Relaxed structures: FePt4

Films of FePt4 with (10-11) faces were cut to different thicknesses. Each has the bulk's composition, and bare surfaces. Indices refer to the conventional cell of the ordered crystal (R-3m). On the cubic axes of the simpler crystal in which Fe and Pt aren't told apart, (10-11) is of the type {733}. The in-plane lattice was held at the bulk's, and all atoms relaxed.

FePt4 (R-3m), spin-polarized, relaxed in r2SCAN:
{"group": "R-3m", "cell": {"a": 2.753, "c": 33.821}, "sites": [["Fe", "3a", 0, 0, 0], ["Pt", "6c", 0, 0, 0.2014], ["Pt", "6c", 0, 0, 0.3949]]}

The (10-11) surface of FePt4 (R-3m), 4.7 Å film, spin-polarized, relaxed in r2SCAN:
10
Lattice="11.3847 0.0021 0 -0.3333 2.7326 0 0 0 17.2261" pbc="T T F"
Pt 6.16 2.138 6.969
Fe 10.928 1.333 7.305
Pt 8.669 2.444 7.404
Pt 1.741 0.212 7.592
Pt 4.349 0.531 7.922
Pt 7.37 0.899 9.304
Pt 9.978 1.217 9.634
Pt 2.717 1.718 9.822
Fe 0.791 0.096 9.922
Pt 5.225 2.024 10.257

The (10-11) surface of FePt4 (R-3m), 4.7 Å film, spin-polarized, relaxed in PBEsol:
10
Lattice="11.2984 0.0025 0 -0.3307 2.711 0 0 0 17.2261" pbc="T T F"
Pt 6.142 2.125 6.961
Fe 10.88 1.327 7.338
Pt 8.628 2.428 7.424
Pt 1.776 0.217 7.598
Pt 4.353 0.531 7.95
Pt 7.277 0.888 9.276
Pt 9.854 1.202 9.628
Pt 2.671 1.701 9.802
Fe 0.75 0.091 9.888
Pt 5.157 2.005 10.266

The (10-11) surface of FePt4 (R-3m), 7.1 Å film, spin-polarized, relaxed in r2SCAN:
15
Lattice="11.3847 0.0021 0 -0.3333 2.7326 0 0 0 19.5869" pbc="T T F"
Pt 1.806 0.22 6.465
Pt 4.361 0.532 7.42
Fe 11.154 1.361 7.449
Pt 6.471 2.176 7.521
Pt 9.059 2.492 8.354
Pt 2.04 1.636 8.779
Fe 0.334 0.041 9.793
Pt 7.167 0.874 9.775
Pt 4.553 1.942 9.812
Pt 9.679 1.181 10.808
Pt 2.66 0.324 11.233
Pt 5.248 0.64 12.066
Fe 0.565 1.456 12.138
Pt 7.358 2.284 12.167
Pt 9.913 2.596 13.121

The (10-11) surface of FePt4 (R-3m), 7.1 Å film, spin-polarized, relaxed in PBEsol:
15
Lattice="11.2984 0.0025 0 -0.3307 2.711 0 0 0 19.5869" pbc="T T F"
Pt 1.765 0.215 6.48
Pt 4.295 0.524 7.381
Pt 6.389 2.155 7.536
Fe 11.073 1.351 7.584
Pt 8.943 2.467 8.412
Pt 2.051 1.626 8.768
Fe 0.331 0.04 9.793
Pt 7.098 0.866 9.8
Pt 4.532 1.929 9.787
Pt 9.579 1.169 10.819
Pt 2.687 0.328 11.175
Fe 0.557 1.444 12.003
Pt 5.242 0.639 12.051
Pt 7.335 2.27 12.206
Pt 9.865 2.579 13.107

The (10-11) surface of FePt4 (R-3m), 9.4 Å film, spin-polarized, relaxed in r2SCAN:
20
Lattice="11.3847 0.0021 0 -0.3333 2.7326 0 0 0 21.9477" pbc="T T F"
Pt 1.747 0.213 6.432
Pt 4.301 0.525 7.436
Fe 11.068 1.35 7.401
Pt 6.398 2.167 7.553
Pt 8.997 2.484 8.357
Pt 1.961 1.626 8.724
Fe 0.215 0.026 9.734
Pt 7.081 0.864 9.801
Pt 4.469 1.932 9.859
Pt 9.616 1.173 10.845
Pt 2.437 0.297 11.103
Pt 4.972 0.606 12.147
Pt 7.25 2.271 12.089
Fe 0.453 1.442 12.213
Pt 9.758 2.577 13.224
Pt 2.722 1.719 13.591
Pt 5.321 2.036 14.395
Fe 0.984 0.12 14.546
Pt 7.752 0.946 14.512
Pt 10.306 1.257 15.515

The (10-11) surface of FePt4 (R-3m), 9.4 Å film, spin-polarized, relaxed in PBEsol:
20
Lattice="11.2984 0.0025 0 -0.3307 2.711 0 0 0 21.9477" pbc="T T F"
Pt 1.995 0.243 6.615
Pt 6.546 2.174 7.192
Fe -0.075 1.367 7.607
Pt 4.498 0.549 7.73
Pt 9.024 2.476 8.298
Pt 2.153 1.638 8.893
Pt 7.021 0.856 9.464
Fe 0.3 0.037 9.771
Pt 4.573 1.933 10.172
Pt 9.488 1.157 10.716
Pt 2.473 0.302 11.231
Pt 7.058 2.237 11.776
Fe 0.363 1.42 12.176
Pt 4.94 0.603 12.484
Pt 9.478 2.532 13.055
Pt 2.607 1.694 13.65
Pt 7.464 0.91 14.218
Fe 0.738 0.09 14.341
Pt 5.084 1.996 14.755
Pt 9.966 1.216 15.333
